Relaxed structures: amorphous B0.7Ge0.3O1.65 on 4H-SiC

The learned potential PET-MAD made the insulator by melting and quenching. DFT then relaxed each cell, the stacks only partly.

A periodic stack with two interfaces, and hydrogen caps where the channel is cut (B30C120Ge13H24O83Si120), relaxed in r2SCAN:
390
Lattice="9.2284 5.328 0 -9.2284 5.328 0 0 0 48.0594" pbc="T T T"
Si -4.578 2.695 0.003
Si -1.579 2.676 0.008
Si 6.135 5.335 0.017
Si 0.021 5.373 0.037
Si -4.543 7.95 0.028
Si -0.028 10.607 0.014
Si 1.534 2.705 0.069
Si -1.502 8.037 0.062
C -0.01 1.765 0.55
C 3.103 7.074 0.529
C 3.086 1.806 0.643
C -1.519 4.448 0.604
C 4.621 4.414 0.608
C -4.635 4.487 0.563
C 1.531 9.733 0.603
C 1.527 4.461 0.685
C 7.662 4.465 0.681
C -3.021 7.104 0.661
C 0 7.122 0.69
C 6.145 7.103 0.673
Si -0.005 1.771 2.497
Si 3.082 1.781 2.522
Si -1.534 4.443 2.508
Si 1.538 4.446 2.539
Si 4.615 4.434 2.509
Si 7.683 4.444 2.538
Si -4.62 4.452 2.489
Si -3.063 7.103 2.531
Si -0.001 7.108 2.54
Si 3.082 7.094 2.483
Si 6.151 7.1 2.531
Si 1.537 9.755 2.504
C -1.538 0.888 3.142
C 1.538 0.888 3.142
C -6.152 3.552 3.142
C -3.076 3.552 3.142
C 0 3.552 3.142
C 3.076 3.552 3.142
C 6.152 3.552 3.142
C -4.614 6.216 3.142
C -1.538 6.216 3.142
C 1.538 6.216 3.142
C 4.614 6.216 3.142
C 0 8.88 3.142
Si -1.538 0.888 5.036
Si 1.538 0.888 5.036
Si -6.152 3.552 5.036
Si -3.076 3.552 5.036
Si 0 3.552 5.036
Si 3.076 3.552 5.036
Si 6.152 3.552 5.036
Si -4.614 6.216 5.036
Si -1.538 6.216 5.036
Si 1.538 6.216 5.036
Si 4.614 6.216 5.036
Si 0 8.88 5.036
C -3.076 1.776 5.666
C 0 1.776 5.666
C 3.076 1.776 5.666
C -7.69 4.44 5.666
C -4.614 4.44 5.666
C -1.538 4.44 5.666
C 1.538 4.44 5.666
C 4.614 4.44 5.666
C 7.69 4.44 5.666
C -3.076 7.104 5.666
C 0 7.104 5.666
C 3.076 7.104 5.666
Si -3.076 1.776 7.554
Si 0 1.776 7.554
Si 3.076 1.776 7.554
Si -7.69 4.44 7.554
Si -4.614 4.44 7.554
Si -1.538 4.44 7.554
Si 1.538 4.44 7.554
Si 4.614 4.44 7.554
Si 7.69 4.44 7.554
Si -3.076 7.104 7.554
Si 0 7.104 7.554
Si 3.076 7.104 7.554
C 0 0 8.178
C -4.614 2.664 8.178
C -1.538 2.664 8.178
C 1.538 2.664 8.178
C 4.614 2.664 8.178
C -6.152 5.328 8.178
C -3.076 5.328 8.178
C 0 5.328 8.178
C 3.076 5.328 8.178
C 6.152 5.328 8.178
C -1.538 7.992 8.178
C 1.538 7.992 8.178
Si 0 0 10.071
Si -4.614 2.664 10.071
Si -1.538 2.664 10.071
Si 1.538 2.664 10.071
Si 4.614 2.664 10.071
Si -6.152 5.328 10.071
Si -3.076 5.328 10.071
Si 0 5.328 10.071
Si 3.076 5.328 10.071
Si 6.152 5.328 10.071
Si -1.538 7.992 10.071
Si 1.538 7.992 10.071
C -3.076 1.776 10.702
C 0 1.776 10.702
C 3.076 1.776 10.702
C -7.69 4.44 10.702
C -4.614 4.44 10.702
C -1.538 4.44 10.702
C 1.538 4.44 10.702
C 4.614 4.44 10.702
C 7.69 4.44 10.702
C -3.076 7.104 10.702
C 0 7.104 10.702
C 3.076 7.104 10.702
H -3.076 1.776 11.772
H 0 1.776 11.772
H 3.076 1.776 11.772
H -7.69 4.44 11.772
H -4.614 4.44 11.772
H -1.538 4.44 11.772
H 1.538 4.44 11.772
H 4.614 4.44 11.772
H 7.69 4.44 11.772
H -3.076 7.104 11.772
H 0 7.104 11.772
H 3.076 7.104 11.772
H -3.076 1.776 15.632
H 0 1.776 15.632
H 3.076 1.776 15.632
H -7.69 4.44 15.632
H -4.614 4.44 15.632
H -1.538 4.44 15.632
H 1.538 4.44 15.632
H 4.614 4.44 15.632
H 7.69 4.44 15.632
H -3.076 7.104 15.632
H 0 7.104 15.632
H 3.076 7.104 15.632
C -3.076 1.776 16.702
C 0 1.776 16.702
C 3.076 1.776 16.702
C -7.69 4.44 16.702
C -4.614 4.44 16.702
C -1.538 4.44 16.702
C 1.538 4.44 16.702
C 4.614 4.44 16.702
C 7.69 4.44 16.702
C -3.076 7.104 16.702
C 0 7.104 16.702
C 3.076 7.104 16.702
Si 0 0 17.333
Si -4.614 2.664 17.333
Si -1.538 2.664 17.333
Si 1.538 2.664 17.333
Si 4.614 2.664 17.333
Si -6.152 5.328 17.333
Si -3.076 5.328 17.333
Si 0 5.328 17.333
Si 3.076 5.328 17.333
Si 6.152 5.328 17.333
Si -1.538 7.992 17.333
Si 1.538 7.992 17.333
C 0 0 19.227
C -4.614 2.664 19.227
C -1.538 2.664 19.227
C 1.538 2.664 19.227
C 4.614 2.664 19.227
C -6.152 5.328 19.227
C -3.076 5.328 19.227
C 0 5.328 19.227
C 3.076 5.328 19.227
C 6.152 5.328 19.227
C -1.538 7.992 19.227
C 1.538 7.992 19.227
Si -3.076 1.776 19.85
Si 0 1.776 19.85
Si 3.076 1.776 19.85
Si -7.69 4.44 19.85
Si -4.614 4.44 19.85
Si -1.538 4.44 19.85
Si 1.538 4.44 19.85
Si 4.614 4.44 19.85
Si 7.69 4.44 19.85
Si -3.076 7.104 19.85
Si 0 7.104 19.85
Si 3.076 7.104 19.85
C -3.076 1.776 21.738
C 0 1.776 21.738
C 3.076 1.776 21.738
C -7.69 4.44 21.738
C -4.614 4.44 21.738
C -1.538 4.44 21.738
C 1.538 4.44 21.738
C 4.614 4.44 21.738
C 7.69 4.44 21.738
C -3.076 7.104 21.738
C 0 7.104 21.738
C 3.076 7.104 21.738
Si -1.538 0.888 22.369
Si 1.538 0.888 22.369
Si -6.152 3.552 22.369
Si -3.076 3.552 22.369
Si 0 3.552 22.369
Si 3.076 3.552 22.369
Si 6.152 3.552 22.369
Si -4.614 6.216 22.369
Si -1.538 6.216 22.369
Si 1.538 6.216 22.369
Si 4.614 6.216 22.369
Si 0 8.88 22.369
C -1.538 0.888 24.262
C 1.538 0.888 24.262
C -6.152 3.552 24.262
C -3.076 3.552 24.262
C 0 3.552 24.262
C 3.076 3.552 24.262
C 6.152 3.552 24.262
C -4.614 6.216 24.262
C -1.538 6.216 24.262
C 1.538 6.216 24.262
C 4.614 6.216 24.262
C 0 8.88 24.262
Si 0 1.772 24.909
Si 3.065 1.791 24.883
Si -4.614 4.436 24.87
Si -1.533 4.44 24.883
Si 1.533 4.44 24.912
Si 4.616 4.427 24.929
Si -3.085 7.1 24.887
Si 0.015 7.11 24.869
Si 3.08 7.102 24.9
Si 6.151 7.094 24.883
Si -1.538 9.76 24.869
Si 1.527 9.769 24.896
C 3.028 1.812 26.743
C -4.627 4.433 26.732
C 0.045 7.129 26.729
C -1.545 9.723 26.726
C -0.016 1.76 26.822
C -1.526 4.441 26.761
C 1.518 4.453 26.826
C -3.094 7.082 26.781
C 3.094 7.095 26.801
C 6.149 7.07 26.754
C 1.513 9.779 26.8
C 4.616 4.398 26.881
Si -6.169 5.359 27.293
Si -1.524 7.944 27.305
Si -4.593 2.658 27.378
Si -1.56 2.654 27.374
Si -3.082 5.3 27.357
Si 3.074 5.319 27.439
Si 6.189 5.29 27.406
Si 9.169 5.3 27.422
Si -0.014 5.385 27.381
Si 1.584 8.016 27.426
Si 1.493 2.68 27.473
Si -4.653 7.904 27.468
O -6.121 5.531 28.894
O -1.412 7.736 28.937
O -4.459 2.726 29.022
O -1.709 2.69 29.001
O -3.082 5.171 28.999
O 6.459 5.176 29.03
O 8.875 5.19 29.048
O -0.086 5.689 29.02
O 1.397 2.717 29.108
O 3.077 5.283 29.052
O -4.752 7.512 29.089
O 1.707 8.088 29.059
B -5.34 6.38 29.643
B -0.663 6.792 29.62
Ge -3.057 3.555 29.747
B 7.661 4.908 29.661
B 2.497 8.031 30.206
B 2.637 5.569 30.312
Ge 1.141 3.255 30.767
O -6.245 3.797 30.822
O 2.7 6.83 30.817
O 7.635 4.422 30.937
O -5.294 6.016 30.955
O -0.534 6.998 30.957
O -0.508 3.701 31.07
O 2.186 4.589 31.139
O -3.066 3.745 31.442
B -6.132 5.002 31.412
Ge -1.603 8.199 31.712
O 1.61 1.954 31.775
O -3.185 7.537 32.075
Ge -1.543 4.096 32.417
O -6.881 5.201 32.541
B 1.575 0.984 32.72
O -1.94 5.732 32.945
B -3.149 6.401 32.851
O -0.952 8.603 33.262
O 0.277 4.478 33.462
O -4.212 6.047 33.618
O -1.893 2.959 33.681
O 0.735 1.054 33.794
B 0.63 5.609 33.814
O 1.001 6.77 34.234
B -2.866 2.998 34.64
B -9.041 5.409 34.572
B -4.359 5.208 34.694
Ge -0.09 8.145 34.662
O -3.813 3.96 34.822
O 0.853 9.575 34.93
O 8.111 5.587 34.992
B -1.48 1.454 35.532
O -2.773 1.943 35.511
O -5.144 5.694 35.707
O -1.134 7.524 35.917
O -0.494 2.165 36.195
Ge -5.033 5.206 37.374
O 1.187 7.208 37.408
O -5.677 3.594 37.529
Ge -0.552 7.066 37.504
O 1.784 4.942 37.567
B 2.128 6.25 37.703
O -3.342 5.408 37.758
Ge -0.329 1.904 37.899
O -1.036 5.513 38.1
O 0.251 0.244 38.159
O 3.348 6.639 38.152
B 1.897 3.772 38.26
O -5.96 6.374 38.265
O -1.997 1.969 38.433
B 3.872 7.888 38.362
O 0.764 3.066 38.532
B -2.27 5.113 38.541
O -1.037 8.202 38.736
O 3.093 3.35 38.761
B 3.505 2.094 39.112
O -4.549 2.723 39.451
B -8.99 5.316 39.497
Ge -2.85 2.747 39.731
O -2.322 4.415 39.725
B -0.216 8.287 39.838
O 0.464 9.434 40.082
O -0.016 1.074 40.297
O -5.046 7.237 40.29
O -0.012 7.241 40.703
O -2.59 1.912 41.233
B 3.913 2.371 41.549
Ge -1.017 1.321 41.702
B -0.812 6.723 41.673
O -2.114 7.182 41.733
O 2.637 2.813 41.829
O -0.265 2.672 42.468
O 8.103 5.098 42.469
O -0.308 5.741 42.478
O -4.332 7.675 42.504
B -3.041 7.283 42.727
Ge 1.378 2.831 43.044
B 0.508 5.569 43.545
B 7.728 4.61 43.675
O 1.191 4.41 43.809
O 1.444 1.256 43.907
O -2.583 7.075 44.022
O 6.438 4.741 44.156
O 0.727 6.609 44.423
O -0.602 9.273 44.449
O -4.942 5.848 44.47
O 6.125 6.981 44.745
O 3.108 3.036 44.789
Ge -6.442 6.563 45
B 6.173 5.669 45.108
Ge -3.622 6.615 45.328
B 0.772 6.612 45.771
B -0.705 9.253 45.808
B -3.091 2.437 45.873
B 2.556 3.698 45.85
O -4.297 2.745 46.444
O -1.869 2.695 46.448
O 3.002 4.884 46.394
O 6.078 5.316 46.442
O -2.895 5.452 46.411
O 1.387 7.683 46.414
O 1.603 2.902 46.498
O -6.591 5.588 46.458
O 0.179 5.578 46.475
O -4.349 7.783 46.465
O -1.353 8.217 46.471
O -0.179 10.345 46.46
Si 3.072 5.247 48.028
Si -6.225 5.385 48.038
Si -3.041 5.356 48.047
Si 1.527 7.938 48.043

A periodic stack with two interfaces, and hydrogen caps where the channel is cut (B30C120Ge13H24O83Si120), relaxed in r2SCAN:
390
Lattice="9.2284 5.328 0 -9.2284 5.328 0 0 0 45.338" pbc="T T T"
Si -1.499 2.582 0.003
Si 6.149 5.316 0.044
Si 3.089 5.386 0.047
Si -4.666 7.945 0.011
Si 1.531 2.702 0.054
Si -6.135 5.371 0.055
Si 0.053 10.606 0.202
C -0.028 7.126 0.446
C -1.513 4.406 0.549
C -3.075 1.78 0.601
C 4.598 4.419 0.597
C 1.544 4.481 0.634
C -3.07 7.106 0.563
C 3.144 7.151 0.637
C 0.029 1.762 0.686
C 3.038 1.794 0.696
C -4.602 4.476 0.66
C 7.689 4.451 0.691
C 1.603 9.723 0.658
Si -0.012 7.108 2.447
Si -3.079 1.778 2.506
Si 0.004 1.777 2.548
Si 3.068 1.78 2.545
Si -4.614 4.443 2.525
Si -1.531 4.432 2.484
Si 1.538 4.448 2.516
Si 4.608 4.432 2.507
Si -3.071 7.104 2.483
Si 3.094 7.119 2.513
Si -1.543 9.762 2.541
Si 1.559 9.752 2.537
C -1.538 0.888 3.142
C 1.538 0.888 3.142
C -6.152 3.552 3.142
C -3.076 3.552 3.142
C 0 3.552 3.142
C 3.076 3.552 3.142
C 6.152 3.552 3.142
C -4.614 6.216 3.142
C -1.538 6.216 3.142
C 1.538 6.216 3.142
C 4.614 6.216 3.142
C 0 8.88 3.142
Si -1.538 0.888 5.036
Si 1.538 0.888 5.036
Si -6.152 3.552 5.036
Si -3.076 3.552 5.036
Si 0 3.552 5.036
Si 3.076 3.552 5.036
Si 6.152 3.552 5.036
Si -4.614 6.216 5.036
Si -1.538 6.216 5.036
Si 1.538 6.216 5.036
Si 4.614 6.216 5.036
Si 0 8.88 5.036
C -3.076 1.776 5.666
C 0 1.776 5.666
C 3.076 1.776 5.666
C -7.69 4.44 5.666
C -4.614 4.44 5.666
C -1.538 4.44 5.666
C 1.538 4.44 5.666
C 4.614 4.44 5.666
C 7.69 4.44 5.666
C -3.076 7.104 5.666
C 0 7.104 5.666
C 3.076 7.104 5.666
Si -3.076 1.776 7.554
Si 0 1.776 7.554
Si 3.076 1.776 7.554
Si -7.69 4.44 7.554
Si -4.614 4.44 7.554
Si -1.538 4.44 7.554
Si 1.538 4.44 7.554
Si 4.614 4.44 7.554
Si 7.69 4.44 7.554
Si -3.076 7.104 7.554
Si 0 7.104 7.554
Si 3.076 7.104 7.554
C 0 0 8.178
C -4.614 2.664 8.178
C -1.538 2.664 8.178
C 1.538 2.664 8.178
C 4.614 2.664 8.178
C -6.152 5.328 8.178
C -3.076 5.328 8.178
C 0 5.328 8.178
C 3.076 5.328 8.178
C 6.152 5.328 8.178
C -1.538 7.992 8.178
C 1.538 7.992 8.178
Si 0 0 10.071
Si -4.614 2.664 10.071
Si -1.538 2.664 10.071
Si 1.538 2.664 10.071
Si 4.614 2.664 10.071
Si -6.152 5.328 10.071
Si -3.076 5.328 10.071
Si 0 5.328 10.071
Si 3.076 5.328 10.071
Si 6.152 5.328 10.071
Si -1.538 7.992 10.071
Si 1.538 7.992 10.071
C -3.076 1.776 10.702
C 0 1.776 10.702
C 3.076 1.776 10.702
C -7.69 4.44 10.702
C -4.614 4.44 10.702
C -1.538 4.44 10.702
C 1.538 4.44 10.702
C 4.614 4.44 10.702
C 7.69 4.44 10.702
C -3.076 7.104 10.702
C 0 7.104 10.702
C 3.076 7.104 10.702
H -3.076 1.776 11.772
H 0 1.776 11.772
H 3.076 1.776 11.772
H -7.69 4.44 11.772
H -4.614 4.44 11.772
H -1.538 4.44 11.772
H 1.538 4.44 11.772
H 4.614 4.44 11.772
H 7.69 4.44 11.772
H -3.076 7.104 11.772
H 0 7.104 11.772
H 3.076 7.104 11.772
H -3.076 1.776 15.632
H 0 1.776 15.632
H 3.076 1.776 15.632
H -7.69 4.44 15.632
H -4.614 4.44 15.632
H -1.538 4.44 15.632
H 1.538 4.44 15.632
H 4.614 4.44 15.632
H 7.69 4.44 15.632
H -3.076 7.104 15.632
H 0 7.104 15.632
H 3.076 7.104 15.632
C -3.076 1.776 16.702
C 0 1.776 16.702
C 3.076 1.776 16.702
C -7.69 4.44 16.702
C -4.614 4.44 16.702
C -1.538 4.44 16.702
C 1.538 4.44 16.702
C 4.614 4.44 16.702
C 7.69 4.44 16.702
C -3.076 7.104 16.702
C 0 7.104 16.702
C 3.076 7.104 16.702
Si 0 0 17.333
Si -4.614 2.664 17.333
Si -1.538 2.664 17.333
Si 1.538 2.664 17.333
Si 4.614 2.664 17.333
Si -6.152 5.328 17.333
Si -3.076 5.328 17.333
Si 0 5.328 17.333
Si 3.076 5.328 17.333
Si 6.152 5.328 17.333
Si -1.538 7.992 17.333
Si 1.538 7.992 17.333
C 0 0 19.227
C -4.614 2.664 19.227
C -1.538 2.664 19.227
C 1.538 2.664 19.227
C 4.614 2.664 19.227
C -6.152 5.328 19.227
C -3.076 5.328 19.227
C 0 5.328 19.227
C 3.076 5.328 19.227
C 6.152 5.328 19.227
C -1.538 7.992 19.227
C 1.538 7.992 19.227
Si -3.076 1.776 19.85
Si 0 1.776 19.85
Si 3.076 1.776 19.85
Si -7.69 4.44 19.85
Si -4.614 4.44 19.85
Si -1.538 4.44 19.85
Si 1.538 4.44 19.85
Si 4.614 4.44 19.85
Si 7.69 4.44 19.85
Si -3.076 7.104 19.85
Si 0 7.104 19.85
Si 3.076 7.104 19.85
C -3.076 1.776 21.738
C 0 1.776 21.738
C 3.076 1.776 21.738
C -7.69 4.44 21.738
C -4.614 4.44 21.738
C -1.538 4.44 21.738
C 1.538 4.44 21.738
C 4.614 4.44 21.738
C 7.69 4.44 21.738
C -3.076 7.104 21.738
C 0 7.104 21.738
C 3.076 7.104 21.738
Si -1.538 0.888 22.369
Si 1.538 0.888 22.369
Si -6.152 3.552 22.369
Si -3.076 3.552 22.369
Si 0 3.552 22.369
Si 3.076 3.552 22.369
Si 6.152 3.552 22.369
Si -4.614 6.216 22.369
Si -1.538 6.216 22.369
Si 1.538 6.216 22.369
Si 4.614 6.216 22.369
Si 0 8.88 22.369
C -1.538 0.888 24.262
C 1.538 0.888 24.262
C -6.152 3.552 24.262
C -3.076 3.552 24.262
C 0 3.552 24.262
C 3.076 3.552 24.262
C 6.152 3.552 24.262
C -4.614 6.216 24.262
C -1.538 6.216 24.262
C 1.538 6.216 24.262
C 4.614 6.216 24.262
C 0 8.88 24.262
Si -0.006 1.766 24.91
Si -7.688 4.441 24.91
Si -4.631 4.449 24.916
Si -1.538 4.423 24.899
Si 1.539 4.44 24.891
Si 4.604 4.444 24.893
Si -6.142 7.109 24.89
Si -3.085 7.102 24.869
Si 0.002 7.099 24.863
Si 3.089 7.108 24.874
Si 6.155 7.101 24.919
Si -1.548 9.76 24.875
C -3.099 7.087 26.731
C 0.008 7.083 26.727
C 3.106 7.13 26.735
C -1.583 9.727 26.739
C -0.005 1.732 26.824
C 3.096 1.81 26.763
C -1.547 4.388 26.795
C 1.531 4.442 26.797
C 4.572 4.46 26.769
C 6.156 7.093 26.836
C 1.527 9.764 26.834
C -4.669 4.472 26.852
Si -1.548 7.939 27.297
Si 1.549 7.959 27.342
Si -4.6 2.685 27.426
Si 1.546 2.657 27.358
Si 4.639 2.707 27.421
Si -3.094 5.315 27.356
Si -0.011 5.306 27.366
Si 6.113 5.288 27.426
Si 3.058 5.38 27.398
Si -0.067 10.573 27.406
Si -1.527 2.6 27.509
Si -6.221 5.426 27.496
O -1.572 7.706 28.937
O 1.64 2.617 28.992
O 4.758 2.818 29.049
O 6.07 5.161 29.027
O -2.972 5.3 28.999
O -0.103 5.338 29.025
O 2.939 5.686 29.021
O 1.634 7.739 28.966
O -0.248 10.317 28.992
O -4.563 2.77 29.064
O -6.447 5.816 29.123
O -1.42 2.428 29.159
Ge -1.546 6.096 29.649
B 2.445 6.82 29.607
B 2.273 1.644 29.709
Ge 5.849 3.728 30.198
B -0.58 9.889 30.239
B -4.078 3.127 30.287
B -1.799 2.061 30.441
O -1.697 9.339 30.772
O -3.025 2.499 30.902
O 2.766 7.17 30.886
O -4.69 4.172 30.962
O 2.32 1.858 31.076
O 0.381 10.179 31.203
O 4.819 4.676 31.294
O -3.526 7.472 31.328
O -0.991 1.437 31.38
O -1.707 5.904 31.362
O 1.57 4.758 31.609
B -2.907 6.433 31.831
B 1.964 7.829 31.767
B -0.175 0.477 31.993
O 0.688 7.35 32.054
Ge 1.922 3.15 32.173
Ge -5.378 4.518 32.494
B 5.04 5.241 32.483
O 2.432 8.808 32.567
Ge 0.896 5.824 32.839
O -3.513 5.635 32.902
O 0.414 2.927 33.118
O -6.185 5.918 33.14
O 3.979 5.918 33.072
O 6.216 5.176 33.228
O 0.117 0.398 33.353
O 3.115 3.294 33.43
B -0.608 3.723 33.493
O -0.511 5.105 33.61
O -1.877 3.256 33.82
O -3.802 8.416 33.982
B 6.24 4.183 34.144
B 4.125 2.775 34.198
O -4.717 3.84 34.189
Ge -2.98 4.55 34.216
Ge -7.58 5.522 34.153
B 3.278 5.752 34.213
O 1.941 6.059 34.239
O -6.986 4.137 35.123
B -5.783 3.534 35.196
O 7.014 4.264 35.275
O -5.351 7.4 35.341
O 1.568 1.395 35.425
O 3.841 5.383 35.426
O -2.819 5.08 35.834
B 2.672 1.964 35.982
O -2.11 7.34 35.981
O 3.766 7.99 36.168
B -2.345 8.653 36.271
B -2.348 6.141 36.587
Ge 3.449 6.372 36.824
O 2.674 2.409 37.268
O -2.718 9.039 37.537
O -1.667 1.099 37.569
O 1.932 5.947 37.618
B -0.304 1.097 37.813
O -8.777 5.263 37.814
O 0.378 2.275 37.941
O -2.173 5.887 37.891
O 4.748 6.09 37.943
Ge 6.3 5.359 38.093
B 1.732 2.167 38.221
B 0.966 6.664 38.338
O 1.152 8.008 38.378
B -1.433 5.781 39.028
O -0.069 6.016 38.973
Ge 0.814 9.52 39.151
O 2.155 1.844 39.472
O -4.397 5.678 39.764
O 6.371 5.084 39.917
O -6.965 4.52 40.074
O -0.649 9.508 40.058
O -1.086 1.321 40.157
O -2.071 5.367 40.18
Ge -6.049 5.996 40.292
B -3.39 5.125 40.532
B 7.811 5.265 40.523
O 4.121 5.186 40.594
B -0.222 2.072 40.903
B 5.331 4.667 40.853
O -0.309 3.399 41.22
B 2.954 5.335 41.305
O 2.169 4.259 41.505
O -3.735 4.289 41.598
O 0.612 1.332 41.74
O 2.571 6.605 41.714
O -5.74 6.826 41.77
O 5.689 3.87 41.866
O 7.634 5.159 41.979
Ge 0.806 3.902 42.531
Ge -0.58 0.906 42.944
B 6.63 4.193 42.892
B -3.739 4.146 42.963
B -5.579 6.705 43.102
B 2.457 6.733 43.065
O -4.326 3.055 43.631
O 0.103 5.155 43.566
O -1.931 8.44 43.592
O -1.353 2.309 43.69
O 1.448 2.764 43.745
O -3.143 5.153 43.694
O -4.896 7.714 43.746
O 1.838 7.797 43.664
O 6.184 5.241 43.769
O -6.045 5.578 43.76
O 2.991 5.649 43.765
O 0.22 10.449 43.935
Si 0.017 5.306 45.228
Si -1.613 8.095 45.183
Si -4.545 2.756 45.28
Si -3.069 5.314 45.33
Si 1.598 7.969 45.298
